Relaxed structures: KGaSe2

Films of KGaSe2 with (001) faces were cut to different thicknesses. Each has the bulk's composition, and bare surfaces. Indices refer to the conventional cell of the ordered crystal (C2/c). The in-plane lattice was held at the bulk's, and all atoms relaxed.

KGaSe2 (C2/c), relaxed in HSE06:
{"group": "C2/c", "cell": {"a": 8.593, "b": 10.824, "c": 6.315, "beta": 121.65}, "sites": [["Ga", "4e", 0, 0.4938, 0.25], ["K", "4e", 0, 0.1286, 0.75], ["Se", "8f", 0.1845, 0.3846, 0.6405]]}

KGaSe2 (C2/c), relaxed in PBEsol:
{"group": "C2/c", "cell": {"a": 8.3, "b": 10.531, "c": 6.263, "beta": 121.31}, "sites": [["Ga", "4e", 0, 0.4938, 0.25], ["K", "4e", 0, 0.1256, 0.75], ["Se", "8f", 0.1903, 0.3797, 0.6395]]}

KGaSe2 (C2/c), relaxed in r2SCAN+rVV10:
{"group": "C2/c", "cell": {"a": 8.265, "b": 10.54, "c": 6.269, "beta": 121.62}, "sites": [["Ga", "4e", 0, 0.4928, 0.25], ["K", "4e", 0, 0.1256, 0.75], ["Se", "8f", 0.1908, 0.38, 0.6414]]}

The (001) surface of KGaSe2 (C2/c), 5.4 Å film, relaxed in HSE06:
8
Lattice="6.9117 0.0272 0 -1.5898 6.7264 0 0 0 16.8578" pbc="T T F"
Se 3.894 2.866 6.687
K 0.536 3.069 6.813
Se -0.795 6.299 7.215
Ga 4.295 4.859 7.619
Ga 6.791 0.465 9.239
Se 3.379 5.725 9.643
K 3.638 2.228 10.044
Se 0.28 2.431 10.171

The (001) surface of KGaSe2 (C2/c), 5.4 Å film, relaxed in PBEsol:
8
Lattice="6.7046 0.0004 0 -1.5674 6.5188 0 0 0 16.8578" pbc="T T F"
Se 3.841 2.611 6.732
K 0.565 2.987 6.793
Se -0.71 6.124 7.253
Ga 4.201 4.622 7.646
Ga 6.533 0.492 9.212
Se 3.172 5.508 9.605
K 3.464 2.126 10.065
Se 0.189 2.503 10.125

The (001) surface of KGaSe2 (C2/c), 5.4 Å film, relaxed in r2SCAN:
8
Lattice="6.82 -0.0016 0 -1.5963 6.6305 0 0 0 16.8578" pbc="T T F"
Se 3.878 2.725 6.718
K 0.549 3.037 6.782
Se -0.768 6.219 7.239
Ga 4.255 4.723 7.639
Ga 6.662 0.475 9.219
Se 3.269 5.611 9.618
K 3.548 2.163 10.076
Se 0.219 2.474 10.14

The (001) surface of KGaSe2 (C2/c), 5.4 Å film, relaxed in r2SCAN+rVV10:
8
Lattice="6.6967 -0.0141 0 -1.5797 6.5077 0 0 0 16.8578" pbc="T T F"
K 0.587 2.99 6.742
Se 3.861 2.566 6.757
Se -0.713 6.111 7.271
Ga 4.213 4.575 7.665
Ga 6.497 0.504 9.193
Se 3.147 5.489 9.587
K 3.427 2.103 10.116
Se 0.152 2.527 10.101

The (001) surface of KGaSe2 (C2/c), 10.7 Å film, relaxed in HSE06:
16
Lattice="6.9117 0.0272 0 -1.5898 6.7264 0 0 0 22.2086" pbc="T T F"
Se 3.872 3.049 6.342
K 0.442 2.791 6.779
Ga 4.308 4.946 7.463
Se -0.566 6.09 7.641
Se 3.096 5.708 9.35
K 3.51 2.163 9.57
Ga 5.325 6.605 9.811
Se 0.039 2.206 10.314
Se -0.69 5.712 11.895
Ga 0.936 1.341 12.397
K 2.751 5.782 12.638
Se 3.165 2.237 12.858
Se -0.084 1.829 14.568
Ga 1.953 3 14.745
K -1.092 5.127 15.43
Se 2.39 4.896 15.866

The (001) surface of KGaSe2 (C2/c), 10.7 Å film, relaxed in PBEsol:
16
Lattice="6.7046 0.0004 0 -1.5674 6.5188 0 0 0 22.2086" pbc="T T F"
Se 3.739 2.812 6.353
K 0.401 2.639 6.808
Ga 4.153 4.706 7.485
Se -0.511 5.874 7.674
Se 2.912 5.411 9.374
K 3.319 1.991 9.566
Ga 5.13 6.339 9.828
Se -0.043 2.182 10.321
Se -0.618 5.487 11.888
Ga 0.914 1.33 12.38
K 2.725 5.679 12.643
Se 3.131 2.259 12.834
Se -0.15 1.796 14.534
Ga 1.891 2.964 14.724
K -1.062 5.03 15.4
Se 2.305 4.858 15.856

The (001) surface of KGaSe2 (C2/c), 10.7 Å film, relaxed in r2SCAN:
16
Lattice="6.82 -0.0016 0 -1.5963 6.6305 0 0 0 22.2086" pbc="T T F"
Se 3.835 2.87 6.344
K 0.432 2.679 6.786
Ga 4.258 4.735 7.512
Se -0.543 5.942 7.68
Se 3.038 5.422 9.416
K 3.359 1.915 9.525
Ga 5.231 6.413 9.842
Se -0.076 2.153 10.291
Se -0.598 5.648 11.918
Ga 0.915 1.386 12.367
K 2.786 5.884 12.684
Se 3.107 2.376 12.793
Se -0.132 1.859 14.529
Ga 1.888 3.064 14.696
K -1.107 5.121 15.423
Se 2.311 4.929 15.865

The (001) surface of KGaSe2 (C2/c), 10.7 Å film, relaxed in r2SCAN+rVV10:
16
Lattice="6.6967 -0.0141 0 -1.5797 6.5077 0 0 0 22.2086" pbc="T T F"
Se 3.757 2.685 6.359
K 0.413 2.546 6.786
Ga 4.165 4.532 7.561
Se -0.521 5.77 7.713
K 3.211 1.693 9.497
Se 2.961 5.151 9.489
Ga 5.122 6.213 9.872
Se -0.175 2.096 10.275
Se -0.502 5.558 11.933
Ga 0.898 1.427 12.337
Se 3.059 2.488 12.72
K 2.809 5.947 12.712
Se -0.156 1.884 14.496
Ga 1.855 3.108 14.648
K -1.09 5.108 15.423
Se 2.263 4.955 15.849

The (001) surface of KGaSe2 (C2/c), 16.1 Å film, relaxed in HSE06:
24
Lattice="6.9117 0.0272 0 -1.5898 6.7264 0 0 0 27.5593" pbc="T T F"
Se 3.902 3.055 6.396
K 0.485 2.847 6.8
Ga 4.321 4.999 7.437
Se -0.56 6.155 7.592
Se 3.095 5.835 9.286
K 3.612 2.276 9.681
Ga -1.575 6.67 9.755
Se 0.143 2.28 10.319
Se -0.745 5.72 11.82
Ga 0.948 1.341 12.42
K 2.609 5.513 12.515
Se 3.185 2.063 13.023
Se -0.159 1.778 14.537
K -1.173 5.054 15.045
Ga 2.078 2.5 15.139
Se 2.182 4.847 15.74
Se 2.884 1.561 17.24
Ga 3.011 3.897 17.804
K 6.326 1.592 17.878
Se 5.253 4.759 18.273
Se 1.997 4.412 19.967
Ga 4.027 5.596 20.123
K 2.541 0.993 20.759
Se 6.036 0.812 21.164

The (001) surface of KGaSe2 (C2/c), 16.1 Å film, relaxed in PBEsol:
24
Lattice="6.7046 0.0004 0 -1.5674 6.5188 0 0 0 27.5593" pbc="T T F"
Se 3.773 2.826 6.419
K 0.449 2.717 6.844
Ga 4.163 4.779 7.45
Se -0.506 5.952 7.634
Se 2.89 5.584 9.285
K 3.442 2.169 9.708
Ga 5.127 6.447 9.773
Se 0.08 2.266 10.348
Se -0.74 5.467 11.819
Ga 0.904 1.297 12.426
K 2.543 5.329 12.518
Se 3.15 2.003 13.027
Se -0.229 1.705 14.533
K 5.515 4.898 15.041
Ga 2.017 2.41 15.134
Se 2.094 4.759 15.74
Se 2.841 1.441 17.212
Ga 2.932 3.779 17.786
K 6.184 1.539 17.851
Se 5.168 4.643 18.275
Se 1.86 4.274 19.925
Ga 3.895 5.447 20.109
K 2.473 0.99 20.715
Se 5.853 0.882 21.14

The (001) surface of KGaSe2 (C2/c), 16.1 Å film, relaxed in r2SCAN:
24
Lattice="6.82 -0.0016 0 -1.5963 6.6305 0 0 0 27.5593" pbc="T T F"
Se 3.843 2.909 6.409
K 0.462 2.778 6.826
Ga 4.242 4.848 7.452
Se -0.556 6.045 7.611
Se 2.994 5.657 9.298
K 3.508 2.168 9.697
Ga 5.226 6.544 9.765
Se 0.085 2.254 10.331
Se -0.732 5.602 11.818
Ga 0.924 1.32 12.42
K 2.59 5.457 12.536
Se 3.16 2.056 13.019
Se -0.19 1.713 14.541
K 5.604 4.941 15.023
Ga 2.046 2.45 15.139
Se 2.106 4.798 15.742
Se 2.885 1.515 17.229
Ga 2.968 3.854 17.794
K 6.282 1.6 17.863
Se 5.2 4.742 18.261
Se 1.93 4.355 19.948
Ga 3.952 5.55 20.107
K 2.508 0.992 20.734
Se 5.948 0.859 21.15

The (001) surface of KGaSe2 (C2/c), 16.1 Å film, relaxed in r2SCAN+rVV10:
24
Lattice="6.6967 -0.0141 0 -1.5797 6.5077 0 0 0 27.5593" pbc="T T F"
Se 3.788 2.662 6.44
K 0.458 2.606 6.842
Ga 4.171 4.589 7.512
Se -0.523 5.833 7.65
Se 2.929 5.322 9.386
K 3.34 1.904 9.686
Ga 5.13 6.293 9.805
Se -0.023 2.147 10.348
Se -0.577 5.451 11.828
Ga 0.915 1.293 12.423
K 2.663 5.517 12.618
Se 3.117 2.145 13.004
Se -0.207 1.548 14.555
K 5.364 4.669 14.942
Ga 1.995 2.399 15.136
Se 1.907 4.75 15.731
Se 2.932 1.545 17.212
Ga 2.896 3.893 17.754
K -0.43 1.789 17.873
Se 5.097 4.864 18.174
Se 1.853 4.367 19.909
Ga 3.855 5.597 20.048
K 2.452 1.087 20.717
Se 5.819 1.017 21.119

The (001) surface of KGaSe2 (C2/c), 21.4 Å film, relaxed in HSE06:
32
Lattice="6.9117 0.0272 0 -1.5898 6.7264 0 0 0 32.9101" pbc="T T F"
Se 3.914 3.061 6.375
K 0.492 2.839 6.782
Ga 4.337 4.996 7.431
Se -0.543 6.148 7.6
Se 3.105 5.826 9.279
K 3.6 2.267 9.65
Ga -1.57 6.669 9.756
Se 0.132 2.288 10.291
Se -0.745 5.751 11.839
Ga 0.945 1.379 12.399
K 2.641 5.555 12.509
Se 3.183 2.11 12.985
Se -0.156 1.863 14.511
Ga 2.087 2.572 15.097
K -1.093 5.102 15.121
Se 2.269 4.906 15.731
Se 2.844 1.583 17.179
K 6.207 1.387 17.789
Ga 3.026 3.917 17.813
Se 5.27 4.626 18.399
Se 1.93 4.379 19.925
K 2.473 0.934 20.401
Ga 4.168 5.11 20.511
Se 5.858 0.738 21.071
Se 4.981 4.201 22.619
Ga 5.094 6.546 23.154
K 1.514 4.222 23.26
Se 2.008 0.663 23.631
Se 5.656 0.341 25.31
Ga 0.777 1.493 25.479
K 4.622 3.65 26.128
Se 1.2 3.428 26.535

The (001) surface of KGaSe2 (C2/c), 21.4 Å film, relaxed in PBEsol:
32
Lattice="6.7046 0.0004 0 -1.5674 6.5188 0 0 0 32.9101" pbc="T T F"
Se 3.785 2.845 6.407
K 0.459 2.723 6.835
Ga 4.18 4.791 7.451
Se -0.488 5.958 7.645
Se 2.903 5.589 9.285
K 3.441 2.175 9.692
Ga 5.136 6.457 9.779
Se 0.077 2.283 10.329
Se -0.736 5.499 11.839
Ga 0.902 1.335 12.413
K 2.571 5.374 12.521
Se 3.146 2.048 13.005
Se -0.236 1.785 14.511
Ga 2.013 2.479 15.103
K -1.109 4.958 15.122
Se 2.173 4.814 15.743
Se 2.763 1.45 17.167
K 6.045 1.306 17.788
Ga 2.923 3.785 17.807
Se 5.172 4.479 18.399
Se 1.79 4.216 19.905
K 2.365 0.89 20.389
Ga 4.034 4.929 20.497
Se 5.671 0.765 21.071
Se 4.859 3.98 22.581
Ga 4.937 6.326 23.131
K 1.495 4.088 23.218
Se 2.033 0.675 23.625
Se 5.424 0.306 25.265
Ga 0.756 1.473 25.459
K 4.477 3.541 26.075
Se 1.151 3.419 26.503

The (001) surface of KGaSe2 (C2/c), 21.4 Å film, relaxed in r2SCAN:
32
Lattice="6.82 -0.0016 0 -1.5963 6.6305 0 0 0 32.9101" pbc="T T F"
Se 3.853 2.923 6.389
K 0.47 2.778 6.81
Ga 4.256 4.853 7.449
Se -0.54 6.045 7.624
Se 3.001 5.653 9.294
K 3.498 2.164 9.669
Ga 5.227 6.549 9.77
Se 0.072 2.268 10.304
Se -0.742 5.635 11.842
Ga 0.912 1.362 12.401
K 2.613 5.497 12.534
Se 3.15 2.098 12.984
Se -0.201 1.818 14.512
Ga 2.046 2.523 15.097
K -1.115 5.032 15.121
Se 2.213 4.855 15.743
Se 2.806 1.514 17.167
K 6.134 1.338 17.789
Ga 2.973 3.846 17.813
Se 5.22 4.551 18.398
Se 1.869 4.271 19.926
K 2.406 0.873 20.376
Ga 4.107 5.008 20.509
Se 5.761 0.735 21.068
Se 4.947 4.101 22.606
Ga 5.016 6.449 23.14
K 1.521 4.205 23.242
Se 2.018 0.716 23.616
Se 5.559 0.325 25.286
Ga 0.763 1.517 25.461
K 4.549 3.591 26.1
Se 1.166 3.446 26.521

The (001) surface of KGaSe2 (C2/c), 21.4 Å film, relaxed in r2SCAN+rVV10:
32
Lattice="6.6967 -0.0141 0 -1.5797 6.5077 0 0 0 32.9101" pbc="T T F"
Se 3.763 2.662 6.428
K 0.431 2.584 6.836
Ga 4.151 4.576 7.522
Se -0.539 5.81 7.68
Se 2.902 5.301 9.394
K 3.301 1.876 9.662
Ga 5.096 6.281 9.825
Se -0.062 2.146 10.323
Se -0.639 5.466 11.878
Ga 0.874 1.326 12.407
K 2.655 5.498 12.624
Se 3.09 2.14 12.964
Se -0.247 1.714 14.524
Ga 1.995 2.461 15.093
K -1.16 4.882 15.115
Se 2.104 4.783 15.771
Se 2.813 1.456 17.139
K 6.077 1.357 17.795
Ga 2.921 3.778 17.817
Se 5.163 4.525 18.386
Se 1.827 4.099 19.946
K 2.262 0.742 20.286
Ga 4.042 4.914 20.503
Se 5.556 0.773 21.032
Se 4.978 4.094 22.587
Ga 4.937 6.452 23.085
K 1.616 4.363 23.248
Se 2.015 0.938 23.516
Se 5.456 0.429 25.23
Ga 0.766 1.663 25.388
K 4.485 3.655 26.074
Se 1.154 3.577 26.482
